Relaxed structures: Fm-3m MgSe(100) on Pnma Sr2Si(001)

8 cells of MgSe(100) on 3 of Sr2Si(001), with [011] along [100]; the film is strained by +5.0% and −0.4% in the plane and −1.1% along its normal. The learned potential PET-MAD placed the film on the substrate, for up to three pairs of terminations. DFT then relaxed up to 6 Å on each side of the interface, with the rest of the substrate held and the rest of the film rigid, and the same atoms of each slab alone.

The interface (56 Mg, 56 Se, 30 Si and 60 Sr atoms), relaxed in r2SCAN+rVV10:
202
Lattice="0 8.0908 0 -15.3613 0 0 0 0 56" pbc="T T F"
Sr -11.52 3.73 7.334
Sr -6.4 3.73 7.334
Sr -1.279 3.73 7.334
Sr -14.088 7.057 7.966
Sr -8.968 7.057 7.966
Sr -3.848 7.057 7.966
Si -14.083 2.076 8.115
Si -8.962 2.076 8.115
Si -3.842 2.076 8.115
Sr -11.523 1.156 9.702
Sr -6.403 1.156 9.702
Sr -1.282 1.156 9.702
Si -11.527 6.065 9.755
Si -6.407 6.065 9.755
Si -1.286 6.065 9.755
Sr -14.083 4.011 10.546
Sr -8.963 4.011 10.546
Sr -3.842 4.011 10.546
Sr -14.078 8.001 11.999
Sr -8.957 8.001 11.999
Sr -3.837 8.001 11.999
Si -11.521 2.051 12.707
Si -6.401 2.051 12.707
Si -1.28 2.051 12.707
Sr -11.521 5.275 12.944
Sr -6.401 5.275 12.944
Sr -1.28 5.275 12.944
Sr -14.081 2.816 14.432
Sr -8.961 2.816 14.432
Sr -3.84 2.816 14.432
Si -14.081 6.04 14.669
Si -8.961 6.04 14.669
Si -3.84 6.04 14.669
Sr -11.521 0.155 15.364
Sr -6.401 0.155 15.364
Sr -1.28 0.155 15.364
Sr -11.521 4.2 16.791
Sr -6.401 4.2 16.791
Sr -1.28 4.2 16.791
Si -14.081 1.994 17.487
Si -8.961 1.994 17.487
Si -3.84 1.994 17.487
Sr -14.081 6.861 17.724
Sr -8.961 6.861 17.724
Sr -3.84 6.861 17.724
Sr -11.521 1.23 19.212
Sr -6.401 1.23 19.212
Sr -1.28 1.23 19.212
Si -11.521 6.096 19.449
Si -6.401 6.096 19.449
Si -1.28 6.096 19.449
Sr -14.081 3.891 20.144
Sr -8.961 3.891 20.144
Sr -3.84 3.891 20.144
Sr -14.081 7.936 21.571
Sr -8.961 7.936 21.571
Sr -3.84 7.936 21.571
Si -11.521 2.051 22.267
Si -6.401 2.051 22.267
Si -1.28 2.051 22.267
Sr -11.521 5.275 22.503
Sr -6.401 5.275 22.503
Sr -1.28 5.275 22.503
Sr -14.081 2.816 23.992
Sr -8.961 2.816 23.992
Sr -3.84 2.816 23.992
Si -14.081 6.04 24.229
Si -8.961 6.04 24.229
Si -3.84 6.04 24.229
Sr -11.52 0.133 24.917
Sr -6.453 0.123 24.942
Sr -1.225 0.124 24.942
Sr -11.519 4.021 26.27
Sr -6.396 4.032 26.392
Sr -1.279 4.031 26.394
Si -14.087 1.924 26.997
Si -8.95 1.924 26.998
Sr -14.078 6.873 27.226
Sr -8.959 6.873 27.226
Si -3.837 2.024 27.253
Sr -3.835 6.949 27.288
Si -11.519 5.862 28.75
Si -6.453 5.955 28.864
Si -1.218 5.954 28.869
Sr -11.518 0.966 28.99
Sr -6.481 1.02 29.115
Sr -1.19 1.018 29.118
Sr -13.964 3.957 29.454
Sr -9.074 3.961 29.453
Sr -3.837 4.243 29.669
Mg -11.508 6.126 31.296
Se -13.555 1.313 31.4
Se -9.509 1.347 31.412
Mg -7.161 6.301 31.379
Mg -0.503 6.303 31.381
Se -5.786 0.491 32.318
Se -1.89 0.486 32.32
Mg -11.546 2.747 32.41
Se -5.616 4.364 32.423
Se -2.038 4.359 32.421
Se -13.57 4.915 32.404
Se -9.422 4.956 32.4
Mg -15.298 2.714 32.641
Mg -7.75 2.745 32.641
Mg -3.841 6.73 32.572
Mg -3.834 2.3 32.724
Se -11.508 2.59 35.012
Mg -5.821 0.514 35.126
Mg -1.839 0.509 35.127
Mg -5.774 4.629 35.13
Mg -1.882 4.627 35.127
Mg -13.416 4.788 35.091
Mg -9.597 4.795 35.087
Se -3.828 6.594 35.145
Se -11.509 6.75 35.104
Mg -13.428 0.515 35.225
Mg -9.591 0.518 35.224
Se -3.829 2.493 35.233
Se -15.296 2.557 35.167
Se -7.723 2.563 35.165
Se -15.355 6.665 35.166
Se -7.66 6.669 35.174
Se -13.429 0.579 37.842
Se -9.589 0.579 37.842
Se -5.748 0.579 37.842
Se -1.908 0.579 37.842
Mg -15.349 2.602 37.842
Mg -11.509 2.602 37.842
Mg -7.669 2.602 37.842
Mg -3.828 2.602 37.842
Se -13.429 4.624 37.842
Se -9.589 4.624 37.842
Se -5.748 4.624 37.842
Se -1.908 4.624 37.842
Mg -15.349 6.647 37.842
Mg -11.509 6.647 37.842
Mg -7.669 6.647 37.842
Mg -3.828 6.647 37.842
Mg -13.429 0.579 40.537
Mg -9.589 0.579 40.537
Mg -5.748 0.579 40.537
Mg -1.908 0.579 40.537
Se -15.349 2.602 40.537
Se -11.509 2.602 40.537
Se -7.669 2.602 40.537
Se -3.828 2.602 40.537
Mg -13.429 4.624 40.537
Mg -9.589 4.624 40.537
Mg -5.748 4.624 40.537
Mg -1.908 4.624 40.537
Se -15.349 6.647 40.537
Se -11.509 6.647 40.537
Se -7.669 6.647 40.537
Se -3.828 6.647 40.537
Se -13.429 0.579 43.232
Se -9.589 0.579 43.232
Se -5.748 0.579 43.232
Se -1.908 0.579 43.232
Mg -15.349 2.602 43.232
Mg -11.509 2.602 43.232
Mg -7.669 2.602 43.232
Mg -3.828 2.602 43.232
Se -13.429 4.624 43.232
Se -9.589 4.624 43.232
Se -5.748 4.624 43.232
Se -1.908 4.624 43.232
Mg -15.349 6.647 43.232
Mg -11.509 6.647 43.232
Mg -7.669 6.647 43.232
Mg -3.828 6.647 43.232
Se -15.35 2.598 45.889
Se -11.509 2.598 45.889
Se -7.669 2.598 45.889
Se -3.829 2.598 45.889
Se -15.35 6.643 45.889
Se -11.509 6.643 45.889
Se -7.669 6.643 45.889
Se -3.829 6.643 45.889
Mg -13.424 0.582 45.984
Mg -9.584 0.582 45.984
Mg -5.743 0.582 45.984
Mg -1.903 0.582 45.984
Mg -13.424 4.627 45.984
Mg -9.584 4.627 45.984
Mg -5.743 4.627 45.984
Mg -1.903 4.627 45.984
Mg -15.35 2.602 48.49
Mg -11.509 2.602 48.49
Mg -7.669 2.602 48.49
Mg -3.829 2.602 48.49
Mg -15.35 6.647 48.49
Mg -11.509 6.647 48.49
Mg -7.669 6.647 48.49
Mg -3.829 6.647 48.49
Se -13.43 0.573 48.691
Se -9.589 0.573 48.691
Se -5.749 0.573 48.691
Se -1.909 0.573 48.691
Se -13.43 4.618 48.691
Se -9.589 4.618 48.691
Se -5.749 4.618 48.691
Se -1.909 4.618 48.691

The strained slab of Fm-3m MgSe(100) alone (56 Mg and 56 Se atoms), relaxed in r2SCAN+rVV10:
112
Lattice="0 8.0908 0 -15.3613 0 0 0 0 30.24" pbc="T T F"
Se -13.423 0.561 6.947
Se -9.583 0.561 6.947
Se -5.742 0.561 6.947
Se -1.902 0.561 6.947
Se -13.423 4.606 6.947
Se -9.583 4.606 6.947
Se -5.743 4.606 6.947
Se -1.902 4.606 6.947
Mg -15.344 2.584 7.168
Mg -11.503 2.584 7.168
Mg -7.663 2.584 7.168
Mg -3.823 2.584 7.168
Mg -15.344 6.63 7.168
Mg -11.503 6.63 7.168
Mg -7.663 6.63 7.168
Mg -3.823 6.63 7.168
Mg -13.422 0.561 9.671
Mg -9.582 0.561 9.671
Mg -5.742 0.561 9.671
Mg -1.901 0.561 9.671
Mg -13.422 4.607 9.671
Mg -9.582 4.607 9.671
Mg -5.742 4.607 9.671
Mg -1.901 4.607 9.671
Se -15.343 2.584 9.758
Se -11.502 2.584 9.758
Se -7.662 2.584 9.758
Se -3.822 2.584 9.758
Se -15.343 6.629 9.758
Se -11.502 6.629 9.758
Se -7.662 6.629 9.758
Se -3.822 6.629 9.758
Se -13.423 0.562 12.425
Se -9.583 0.562 12.425
Se -5.742 0.562 12.425
Se -1.902 0.562 12.425
Mg -15.343 2.585 12.425
Mg -11.503 2.585 12.425
Mg -7.662 2.585 12.425
Mg -3.822 2.585 12.425
Se -13.423 4.607 12.425
Se -9.583 4.607 12.425
Se -5.742 4.607 12.425
Se -1.902 4.607 12.425
Mg -15.343 6.63 12.425
Mg -11.503 6.63 12.425
Mg -7.662 6.63 12.425
Mg -3.822 6.63 12.425
Mg -13.423 0.562 15.12
Mg -9.583 0.562 15.12
Mg -5.742 0.562 15.12
Mg -1.902 0.562 15.12
Se -15.343 2.585 15.12
Se -11.503 2.585 15.12
Se -7.662 2.585 15.12
Se -3.822 2.585 15.12
Mg -13.423 4.607 15.12
Mg -9.583 4.607 15.12
Mg -5.742 4.607 15.12
Mg -1.902 4.607 15.12
Se -15.343 6.63 15.12
Se -11.503 6.63 15.12
Se -7.662 6.63 15.12
Se -3.822 6.63 15.12
Se -13.423 0.562 17.815
Se -9.583 0.562 17.815
Se -5.742 0.562 17.815
Se -1.902 0.562 17.815
Mg -15.343 2.585 17.815
Mg -11.503 2.585 17.815
Mg -7.662 2.585 17.815
Mg -3.822 2.585 17.815
Se -13.423 4.607 17.815
Se -9.583 4.607 17.815
Se -5.742 4.607 17.815
Se -1.902 4.607 17.815
Mg -15.343 6.63 17.815
Mg -11.503 6.63 17.815
Mg -7.662 6.63 17.815
Mg -3.822 6.63 17.815
Se -15.344 2.581 20.472
Se -11.503 2.581 20.472
Se -7.663 2.581 20.472
Se -3.823 2.581 20.472
Se -15.344 6.626 20.472
Se -11.503 6.626 20.472
Se -7.663 6.626 20.472
Se -3.823 6.626 20.472
Mg -13.418 0.565 20.567
Mg -9.577 0.565 20.567
Mg -5.737 0.565 20.567
Mg -1.897 0.565 20.567
Mg -13.418 4.611 20.567
Mg -9.577 4.611 20.567
Mg -5.737 4.611 20.567
Mg -1.897 4.611 20.567
Mg -15.344 2.585 23.074
Mg -11.503 2.585 23.074
Mg -7.663 2.585 23.074
Mg -3.823 2.585 23.074
Mg -15.344 6.63 23.074
Mg -11.503 6.63 23.074
Mg -7.663 6.63 23.074
Mg -3.823 6.63 23.074
Se -13.423 0.556 23.274
Se -9.583 0.556 23.274
Se -5.743 0.556 23.274
Se -1.902 0.556 23.274
Se -13.423 4.601 23.274
Se -9.583 4.601 23.274
Se -5.743 4.601 23.274
Se -1.902 4.601 23.274
